Relaxed structures from a DFT study of these cases:
- the reaction Hf* + THF(g) → Hf(THF)* at a top Hf atom (originally bonded to 6 F) on HfF4(100)
- the reaction Hf(THF)* + 4 F* → Hf vacancy + HfF4(THF)(g) at a top Hf atom (originally bonded to 6 F) on HfF4(100)
- the reaction Hf* + 4 F* → Hf vacancy + HfF4(g) at a top Hf atom (originally bonded to 6 F) on HfF4(100)
- the reaction Hf* + 4 F* + THF(g) → Hf vacancy + HfF4(THF)(g) at a top Hf atom (originally bonded to 6 F) on HfF4(100)
- the etch reaction HfF4(s) + THF(g) → HfF4(THF)(g) of bulk HfF4 (C2/c)
- a top Hf atom (originally bonded to 6 F) carrying 1 THF on HfF4(100)

They can include metastable forms and reference structures, such as a clean host or a free molecule. Learned potentials proposed many of the starting structures, and made any amorphous part.

A slab (C4F128H8Hf32O), relaxed in r2SCAN+rVV10 with the first 54 atoms held:
173
Lattice="12.5099 0 0 -3.1301 12.1119 0 0 0 32.5" pbc="T T F"
F 6.862 3.337 6
F -0.847 4.198 6.009
F -0.958 9.393 6
F 3.844 10.254 6.009
F 12.185 1.041 6.611
F 3.534 3.062 6.595
F 4.365 7.097 6.611
F 8.224 9.118 6.595
F 9.27 5.714 6.898
F 1.45 11.769 6.898
F 7.005 0.626 7.086
F -0.815 6.682 7.086
F 9.272 3.13 7.294
F 1.452 9.186 7.294
Hf 7.364 2.529 7.61
Hf 10.753 4.718 7.566
Hf -0.456 8.585 7.61
Hf 2.933 10.774 7.566
F 1.586 2.205 8.095
F 6.276 8.261 8.095
F 4.196 5.037 8.199
F 8.885 11.093 8.199
F 5.468 2.561 8.308
F 10.158 8.617 8.308
F 11.482 2.902 8.389
F 3.661 8.958 8.389
Hf -0.117 1.059 8.47
Hf 3.429 3.119 8.461
Hf 4.573 7.115 8.47
Hf 8.118 9.175 8.461
F 7.421 4.031 8.985
F -0.319 5.206 9.028
F -0.399 10.087 8.985
F 4.371 11.262 9.028
F 1.973 4.347 9.243
F 6.662 10.404 9.243
F 10.512 0.708 9.254
F 3.602 1.217 9.28
F 8.157 1.512 9.276
F 6.129 6.044 9.302
F 2.691 6.764 9.254
F 8.292 7.274 9.28
F 0.337 7.568 9.277
F -1.691 12.1 9.302
F 9.638 5.04 9.384
F 1.818 11.096 9.384
F 0.243 1.979 10.409
F 4.248 3.604 10.396
Hf 7.881 5.522 10.368
Hf 1.084 5.927 10.354
F 4.932 8.034 10.41
F 8.938 9.661 10.396
Hf 0.06 11.578 10.368
Hf 5.774 11.983 10.354
F 7.154 0.318 11.41
F 0.611 4.202 11.449
F 6.286 4.602 11.42
F 2.781 5.401 11.414
F -0.668 6.353 11.413
F -1.533 10.653 11.411
F 7.47 11.458 11.41
F 4.668 0.401 11.494
F 2.289 0.921 11.519
F 9.428 1.509 11.528
F 8.661 3.91 11.462
F 9.347 6.442 11.516
F 6.977 6.979 11.523
F 1.622 7.568 11.51
F 0.842 9.975 11.464
F 5.3 10.261 11.452
F 0.006 0.39 12.343
Hf 0.915 2.275 12.336
Hf 4.383 4.429 12.316
Hf 5.604 8.325 12.334
Hf 9.077 10.484 12.305
F 2.785 3.081 12.359
F 4.691 6.448 12.351
F 7.471 9.141 12.367
F 11.42 2.57 12.714
F 3.604 8.633 12.7
F 9.852 8.626 12.733
F 5.168 2.576 12.75
Hf 5.957 0.709 13.105
F 7.55 2.071 13.128
Hf 9.428 2.877 13.131
F 10.343 4.753 13.074
Hf 10.655 6.769 13.118
F -0.268 8.123 13.063
Hf 1.611 8.919 13.122
F 2.507 10.811 13.071
F 0.893 3.626 13.926
F 5.686 4.778 13.943
F 5.583 9.665 13.929
F -2.12 10.814 13.92
F 4.482 11.827 13.909
F 4.005 0.51 13.967
F 9.742 0.992 14.028
F 1.612 1.224 14.029
F 8.089 4.213 14.006
F 3.173 4.903 13.969
F -0.221 5.792 13.961
F 8.731 6.588 14.03
F 1.909 7.039 14.018
F 0.259 10.215 14.03
F 7.868 10.985 13.955
F 6.291 7.269 14.053
F 6.057 1.392 15.049
F -1.706 7.539 15.034
F 2.37 9.257 15.029
F 10.173 3.209 15.059
Hf 1.443 5.271 15.095
Hf 7.15 5.692 15.112
Hf 6.118 11.326 15.051
Hf -0.662 11.736 15.08
F 2.291 3.635 16.039
F 7.059 9.726 15.981
F 0.68 -0.001 16.124
F 8.311 0.769 16.122
F 6.753 3.852 16.145
F -0.175 4.424 16.163
F 8.88 5.196 16.236
F 0.518 6.827 16.185
F -1.091 10.002 16.217
F 4.551 10.469 16.158
F 1.108 11.266 16.175
F 5.441 5.942 16.292
F 2.836 1.149 16.411
F 2.831 6.047 16.404
F 7.531 7.227 16.427
F 10.584 0.011 16.451
Hf 6.878 1.972 16.968
Hf 10.455 4.118 16.987
Hf -0.928 8.072 16.976
Hf 2.655 10.14 16.969
F 4.878 2.388 17.128
F 3.63 8.311 17.077
F 9.561 8.46 17.063
F 11.501 2.296 17.185
F 8.79 2.875 17.264
F 10.884 6.13 17.327
F 0.955 8.978 17.259
F 6.217 0.041 17.352
Hf 12.026 0.444 17.824
Hf 7.628 8.849 17.818
Hf 2.871 2.666 17.854
Hf 4.21 6.517 17.921
F 3.911 4.471 18.047
F 5.833 7.785 18.141
F 8.966 10.572 18.111
F 1.291 1.189 18.367
F 1.446 3.758 18.516
F 6.501 10.257 18.475
H 6.639 4.537 18.725
F 6.882 2.147 18.85
F -0.99 8.244 18.843
F 2.762 10.065 18.841
F 10.451 4.08 18.866
F 2.838 6.843 19.17
H 7.338 6.097 19.292
F 8.232 8.045 19.427
F 11.165 0.702 19.469
F 3.598 2.053 19.492
C 6.675 5.272 19.531
O 5.316 5.832 19.678
H 3.666 4.864 20.525
H 5.362 3.169 20.71
H 7.709 3.835 20.758
C 4.651 5.196 20.843
C 6.961 4.619 20.861
C 5.587 4.083 21.26
H 7.321 5.365 21.571
H 4.552 5.985 21.589
H 5.505 3.877 22.326

A slab (C4F128H8Hf32O), relaxed in r2SCAN+rVV10 with the first 54 atoms held:
173
Lattice="12.5099 0 0 -3.1301 12.1119 0 0 0 32.5" pbc="T T F"
F 6.862 3.337 6
F -0.847 4.198 6.009
F -0.958 9.393 6
F 3.844 10.254 6.009
F 12.185 1.041 6.611
F 3.534 3.062 6.595
F 4.365 7.097 6.611
F 8.224 9.118 6.595
F 9.27 5.714 6.898
F 1.45 11.769 6.898
F 7.005 0.626 7.086
F -0.815 6.682 7.086
F 9.272 3.13 7.294
F 1.452 9.186 7.294
Hf 7.364 2.529 7.61
Hf 10.753 4.718 7.566
Hf -0.456 8.585 7.61
Hf 2.933 10.774 7.566
F 1.586 2.205 8.095
F 6.276 8.261 8.095
F 4.196 5.037 8.199
F 8.885 11.093 8.199
F 5.468 2.561 8.308
F 10.158 8.617 8.308
F 11.482 2.902 8.389
F 3.661 8.958 8.389
Hf -0.117 1.059 8.47
Hf 3.429 3.119 8.461
Hf 4.573 7.115 8.47
Hf 8.118 9.175 8.461
F 7.421 4.031 8.985
F -0.319 5.206 9.028
F -0.399 10.087 8.985
F 4.371 11.262 9.028
F 1.973 4.347 9.243
F 6.662 10.404 9.243
F 10.512 0.708 9.254
F 3.602 1.217 9.28
F 8.157 1.512 9.276
F 6.129 6.044 9.302
F 2.691 6.764 9.254
F 8.292 7.274 9.28
F 0.337 7.568 9.277
F -1.691 12.1 9.302
F 9.638 5.04 9.384
F 1.818 11.096 9.384
F 0.243 1.979 10.409
F 4.248 3.604 10.396
Hf 7.881 5.522 10.368
Hf 1.084 5.927 10.354
F 4.932 8.034 10.41
F 8.938 9.661 10.396
Hf 0.06 11.578 10.368
Hf 5.774 11.983 10.354
F 7.156 0.317 11.413
F 0.611 4.203 11.449
F 6.287 4.602 11.419
F 2.781 5.401 11.413
F -0.667 6.356 11.412
F -1.534 10.654 11.412
F 7.469 11.457 11.414
F 4.665 0.402 11.496
F 2.288 0.92 11.519
F 9.431 1.51 11.526
F 8.662 3.912 11.465
F 9.348 6.442 11.514
F 6.978 6.979 11.523
F 1.621 7.567 11.51
F 0.839 9.969 11.453
F 5.3 10.26 11.453
F 0.004 0.391 12.347
Hf 0.915 2.275 12.335
Hf 4.385 4.428 12.314
F 4.693 6.447 12.349
Hf 5.604 8.324 12.335
Hf 9.077 10.484 12.308
F 2.786 3.082 12.358
F 7.471 9.14 12.369
F 5.172 2.577 12.744
F 11.421 2.571 12.713
F 3.604 8.631 12.703
F 9.852 8.627 12.737
Hf 5.956 0.711 13.108
F 7.554 2.065 13.125
Hf 9.43 2.874 13.132
F 10.34 4.753 13.081
Hf 10.654 6.768 13.118
F -0.27 8.124 13.073
Hf 1.607 8.923 13.114
F 2.509 10.812 13.051
F 0.895 3.622 13.925
F 5.688 4.774 13.943
F 5.583 9.666 13.932
F -2.125 10.819 13.923
F 4.469 11.824 13.928
F 4.015 0.518 13.977
F 9.741 0.982 14.026
F 1.617 1.225 14.028
F 8.09 4.203 14.012
F 3.175 4.906 13.964
F -0.216 5.791 13.95
F 8.723 6.586 14.021
F 1.912 7.044 14.02
F 0.254 10.235 14.006
F 7.868 10.973 13.967
F 6.287 7.269 14.055
F 6.06 1.414 15.05
F -1.714 7.521 15.039
F 2.353 9.279 15.015
F 10.181 3.197 15.057
Hf 1.444 5.269 15.087
Hf 7.153 5.689 15.111
Hf 6.118 11.323 15.056
Hf -0.661 11.741 15.082
F 2.305 3.637 16.032
F 7.04 9.72 16.006
F 0.689 0.001 16.13
F 8.318 0.768 16.127
F 6.765 3.863 16.161
F -0.172 4.422 16.153
F 8.901 5.2 16.222
F 0.519 6.831 16.177
F -1.096 9.985 16.198
F 4.556 10.466 16.172
F 1.087 11.257 16.18
F 5.438 5.94 16.29
F 2.851 1.161 16.415
F 2.818 6.036 16.406
F 7.528 7.214 16.432
F 7.456 12.107 16.465
Hf 6.887 1.971 16.973
Hf 10.464 4.113 16.986
Hf -0.926 8.067 16.976
F 3.584 8.296 17.007
Hf 2.649 10.139 16.96
F 9.56 8.442 17.07
F 11.507 2.284 17.186
F 4.897 2.419 17.169
F 6.197 0.041 17.321
F 8.797 2.883 17.258
F 10.899 6.124 17.338
F 0.95 8.982 17.274
Hf 12.035 0.435 17.834
Hf 7.638 8.837 17.821
Hf 2.867 2.681 17.863
Hf 4.2 6.54 17.902
F 3.882 4.505 18.079
F 5.773 7.885 18.068
F 8.998 10.558 18.11
F 1.304 1.177 18.373
F 1.406 3.746 18.482
H 6.739 4.671 18.636
F 6.575 10.253 18.567
F -0.999 8.252 18.843
F 2.812 10.051 18.828
F 6.959 2.044 18.856
F 10.464 4.072 18.864
F 2.892 6.958 19.195
F 8.157 7.892 19.387
F 11.19 0.694 19.486
F 3.601 2.093 19.505
C 6.277 4.729 19.623
O 5.377 5.894 19.608
H 5.667 3.847 19.804
H 8.065 5.656 20.386
H 6.044 7.599 20.593
C 7.252 5.021 20.739
C 5.535 6.672 20.853
H 7.672 4.1 21.141
H 4.531 6.875 21.22
C 6.376 5.777 21.74
H 5.742 5.085 22.298
H 6.961 6.363 22.448

A slab (C4F128H8Hf32O), relaxed in r2SCAN+rVV10 with the first 54 atoms held:
173
Lattice="12.5099 0 0 -3.1301 12.1119 0 0 0 32.5" pbc="T T F"
F 6.862 3.337 6
F -0.847 4.198 6.009
F -0.958 9.393 6
F 3.844 10.254 6.009
F 12.185 1.041 6.611
F 3.534 3.062 6.595
F 4.365 7.097 6.611
F 8.224 9.118 6.595
F 9.27 5.714 6.898
F 1.45 11.769 6.898
F 7.005 0.626 7.086
F -0.815 6.682 7.086
F 9.272 3.13 7.294
F 1.452 9.186 7.294
Hf 7.364 2.529 7.61
Hf 10.753 4.718 7.566
Hf -0.456 8.585 7.61
Hf 2.933 10.774 7.566
F 1.586 2.205 8.095
F 6.276 8.261 8.095
F 4.196 5.037 8.199
F 8.885 11.093 8.199
F 5.468 2.561 8.308
F 10.158 8.617 8.308
F 11.482 2.902 8.389
F 3.661 8.958 8.389
Hf -0.117 1.059 8.47
Hf 3.429 3.119 8.461
Hf 4.573 7.115 8.47
Hf 8.118 9.175 8.461
F 7.421 4.031 8.985
F -0.319 5.206 9.028
F -0.399 10.087 8.985
F 4.371 11.262 9.028
F 1.973 4.347 9.243
F 6.662 10.404 9.243
F 10.512 0.708 9.254
F 3.602 1.217 9.28
F 8.157 1.512 9.276
F 6.129 6.044 9.302
F 2.691 6.764 9.254
F 8.292 7.274 9.28
F 0.337 7.568 9.277
F -1.691 12.1 9.302
F 9.638 5.04 9.384
F 1.818 11.096 9.384
F 0.243 1.979 10.409
F 4.248 3.604 10.396
Hf 7.881 5.522 10.368
Hf 1.084 5.927 10.354
F 4.932 8.034 10.41
F 8.938 9.661 10.396
Hf 0.06 11.578 10.368
Hf 5.774 11.983 10.354
F 7.16 0.29 11.427
F 0.607 4.205 11.444
F 6.282 4.605 11.409
F 2.781 5.405 11.418
F -0.666 6.36 11.409
F -1.536 10.657 11.411
F 7.472 11.459 11.406
F 4.668 0.395 11.501
F 2.292 0.926 11.516
F 9.437 1.51 11.522
F 8.654 3.919 11.477
F 9.355 6.448 11.499
F 6.98 6.982 11.519
F 1.615 7.57 11.517
F 0.837 9.973 11.471
F 5.308 10.255 11.453
F 0.006 0.392 12.343
Hf 0.915 2.279 12.332
Hf 4.388 4.43 12.315
Hf 5.605 8.326 12.336
Hf 9.071 10.486 12.308
F 2.783 3.09 12.359
F 4.693 6.451 12.36
F 7.471 9.143 12.375
F 5.163 2.575 12.738
F 11.421 2.565 12.71
F 3.6 8.635 12.702
F 9.853 8.626 12.731
Hf 5.954 0.715 13.117
F 7.55 2.058 13.084
Hf 9.431 2.864 13.135
F 10.334 4.75 13.072
Hf 10.654 6.764 13.104
F -0.268 8.12 13.086
Hf 1.61 8.922 13.132
F 2.498 10.81 13.081
F 0.894 3.634 13.917
F 5.721 4.768 13.921
F 5.565 9.671 13.934
F -2.13 10.82 13.915
F 4.016 0.518 13.986
F 9.7 0.98 14.042
F 1.619 1.231 14.019
F 3.192 4.905 13.981
F -0.225 5.793 13.957
F 8.712 6.564 13.987
F 1.923 7.039 14.018
F 6.314 7.283 14.043
F 0.256 10.218 14.042
F 7.845 10.994 13.956
F 4.434 11.821 13.985
F 8.095 4.153 14.06
F 6.078 1.48 15.036
F 10.228 3.192 15.042
F -1.753 7.526 15.027
Hf 1.448 5.275 15.089
Hf 7.171 5.693 15.106
F 2.376 9.252 15.06
Hf 6.101 11.311 15.083
Hf -0.679 11.748 15.078
F 2.288 3.626 16.021
F 7.063 9.711 15.975
F 0.671 0.027 16.109
F 5.34 6.027 16.128
F 0.492 6.867 16.143
F 8.305 0.743 16.175
F 6.73 3.947 16.237
F -0.149 4.438 16.17
F 8.944 5.206 16.176
F -1.152 10.008 16.192
F 4.542 10.39 16.226
F 1.081 11.275 16.176
F 2.831 1.152 16.412
F 2.765 6.041 16.458
F 7.509 7.165 16.473
F 7.457 12.103 16.455
Hf -0.968 8.077 16.942
Hf 6.883 2.012 16.985
Hf 10.478 4.11 16.974
Hf 2.611 10.17 16.988
F 11.513 2.276 17.148
F 4.875 2.367 17.139
F 9.528 8.426 17.075
F 8.806 2.897 17.233
F 0.872 9.027 17.233
F 6.207 0.058 17.309
F 10.905 6.127 17.334
F 3.36 8.269 17.364
Hf 12.025 0.433 17.83
Hf 2.877 2.68 17.848
Hf 4.346 6.492 17.845
Hf 7.618 8.866 17.837
F 5.705 8.07 17.892
F 3.918 4.463 17.995
F 9.051 10.565 18.106
F 1.281 1.219 18.357
F 1.457 3.807 18.506
F 6.621 10.368 18.513
F 10.57 4.049 18.849
H 1.118 6.363 18.798
F -0.981 8.208 18.829
F 6.911 2.122 18.854
F 2.539 10.199 18.877
F 5.674 5.887 19.063
H 1.619 8.03 19.268
F 8.089 7.976 19.428
F 11.2 0.723 19.486
F 3.559 2.104 19.514
O 3.048 6.549 19.541
C 1.626 6.981 19.541
H 3.873 4.853 20.448
H 1.509 4.559 20.841
C 3.31 5.728 20.761
C 1.144 6.691 20.941
H 0.066 6.536 20.954
C 1.937 5.441 21.319
H 3.922 6.354 21.41
H 1.385 7.525 21.603
H 1.978 5.275 22.395

A slab (C4F128H8Hf32O), relaxed in r2SCAN+rVV10 with the first 54 atoms held:
173
Lattice="12.5099 0 0 -3.1301 12.1119 0 0 0 32.5" pbc="T T F"
F 6.862 3.337 6
F -0.847 4.198 6.009
F -0.958 9.393 6
F 3.844 10.254 6.009
F 12.185 1.041 6.611
F 3.534 3.062 6.595
F 4.365 7.097 6.611
F 8.224 9.118 6.595
F 9.27 5.714 6.898
F 1.45 11.769 6.898
F 7.005 0.626 7.086
F -0.815 6.682 7.086
F 9.272 3.13 7.294
F 1.452 9.186 7.294
Hf 7.364 2.529 7.61
Hf 10.753 4.718 7.566
Hf -0.456 8.585 7.61
Hf 2.933 10.774 7.566
F 1.586 2.205 8.095
F 6.276 8.261 8.095
F 4.196 5.037 8.199
F 8.885 11.093 8.199
F 5.468 2.561 8.308
F 10.158 8.617 8.308
F 11.482 2.902 8.389
F 3.661 8.958 8.389
Hf -0.117 1.059 8.47
Hf 3.429 3.119 8.461
Hf 4.573 7.115 8.47
Hf 8.118 9.175 8.461
F 7.421 4.031 8.985
F -0.319 5.206 9.028
F -0.399 10.087 8.985
F 4.371 11.262 9.028
F 1.973 4.347 9.243
F 6.662 10.404 9.243
F 10.512 0.708 9.254
F 3.602 1.217 9.28
F 8.157 1.512 9.276
F 6.129 6.044 9.302
F 2.691 6.764 9.254
F 8.292 7.274 9.28
F 0.337 7.568 9.277
F -1.691 12.1 9.302
F 9.638 5.04 9.384
F 1.818 11.096 9.384
F 0.243 1.979 10.409
F 4.248 3.604 10.396
Hf 7.881 5.522 10.368
Hf 1.084 5.927 10.354
F 4.932 8.034 10.41
F 8.938 9.661 10.396
Hf 0.06 11.578 10.368
Hf 5.774 11.983 10.354
F 7.148 0.355 11.405
F 8.642 3.859 11.389
F 2.807 5.407 11.411
F -0.672 6.312 11.399
F 6.959 7.041 11.391
F -1.523 10.643 11.41
F 7.486 11.479 11.396
F 4.676 0.395 11.49
F 2.292 0.926 11.517
F 0.635 4.196 11.459
F 6.275 4.638 11.465
F 1.652 7.56 11.506
F 0.862 9.997 11.49
F 5.297 10.277 11.469
F 9.4 1.497 11.557
F 9.288 6.438 11.586
F 0.025 0.381 12.343
Hf 0.905 2.268 12.339
Hf 4.376 4.427 12.34
Hf 5.623 8.316 12.329
F 7.463 9.182 12.323
Hf 9.083 10.484 12.295
F 2.782 3.081 12.39
F 4.702 6.457 12.438
F 11.41 2.538 12.728
F 3.607 8.641 12.698
F 9.815 8.624 12.746
F 5.165 2.565 12.781
F 10.398 4.734 12.948
F -0.266 8.123 12.915
Hf 5.965 0.692 13.105
Hf 9.403 2.92 13.105
Hf 10.659 6.785 13.128
Hf 1.614 8.904 13.13
F 2.493 10.807 13.133
F 7.537 2.099 13.243
F 8.065 4.438 13.772
F 6.669 7.178 13.805
F 4.566 11.785 13.806
F 3.945 0.462 13.906
F 0.843 3.631 13.934
F -2.097 10.809 13.925
F 7.878 10.99 13.946
F 1.598 1.238 14.046
F 5.589 4.754 14.035
F 3.107 4.912 13.98
F 1.821 7.026 14.045
F 5.628 9.57 13.983
F 9.765 1.037 14.062
F -0.31 5.799 14.063
F 0.255 10.111 14.133
F 9.018 6.543 14.317
F 10.057 3.321 15.036
F -1.506 7.815 14.964
F 2.432 9.207 15.044
Hf 6.138 11.334 15.029
F 6.009 1.123 15.082
Hf 1.383 5.238 15.107
Hf 7.108 5.672 15.148
Hf -0.653 11.731 15.085
F 5.115 6.724 15.578
F 6.931 3.505 15.695
F 7.076 9.79 16.037
F 0.671 0.038 16.109
F 8.303 0.738 16.107
F 2.266 3.618 16.065
F 4.555 10.462 16.138
F 1.176 11.271 16.148
F -0.201 4.383 16.204
F 0.527 6.77 16.274
F 7.504 7.324 16.345
F 2.869 1.121 16.432
F 8.694 5.117 16.384
F 2.793 5.998 16.433
F -1.072 10.11 16.366
F 10.574 0.047 16.453
Hf -0.912 8.099 16.937
Hf 6.877 1.951 16.953
F 4.875 2.477 16.98
Hf 10.386 4.131 16.994
Hf 2.687 10.139 16.95
F 6.181 5.292 17.101
F 10.773 6.167 17.099
F 9.595 8.5 17.073
F 11.444 2.311 17.182
F 3.65 8.276 17.174
F 0.977 8.973 17.207
F 8.812 2.809 17.348
F 6.249 0.026 17.445
Hf 4.5 6.413 17.469
Hf 12.027 0.477 17.798
Hf 7.653 8.811 17.838
Hf 2.939 2.668 17.85
F 4.002 4.515 18.098
F 8.898 10.601 18.111
F 1.286 1.279 18.328
F 5.944 7.576 18.286
F 6.424 10.105 18.537
F 1.594 3.813 18.612
F 6.75 2.344 18.792
F -0.866 8.029 18.829
F 2.683 10.03 18.839
F 10.56 4.201 18.862
H 1.615 6.172 18.881
H 1.81 7.905 19.336
F 3.699 1.969 19.429
O 3.551 6.768 19.371
F 8.336 8.041 19.423
F 11.219 0.724 19.476
C 2.078 6.879 19.569
H 4.965 5.517 20.26
C 4.173 6.199 20.577
H 2.831 4.545 20.867
C 1.864 6.484 21.015
H 0.891 6.012 21.147
H 4.605 7.035 21.131
C 3.026 5.529 21.297
H 1.919 7.361 21.662
H 3.233 5.413 22.36

A molecule (C4F4H8HfO), relaxed in r2SCAN+rVV10:
18
C4F4H8HfO
Hf 2.465 -0.465 -0.753
F 4.243 -0.638 -1.411
F 1.787 -2.184 -1.237
F 2.866 -0.029 1.065
F 1.847 0.972 -1.847
O 0.362 -0.317 0.115
C -0.793 -0.689 -0.7
C -1.904 0.248 -0.26
C -1.533 0.54 1.193
C -0.029 0.675 1.108
H -1.007 -1.737 -0.488
H -0.517 -0.58 -1.749
H -1.88 1.167 -0.848
H -2.887 -0.207 -0.373
H -2.005 1.441 1.583
H -1.803 -0.3 1.837
H 0.272 1.662 0.745
H 0.514 0.441 2.021
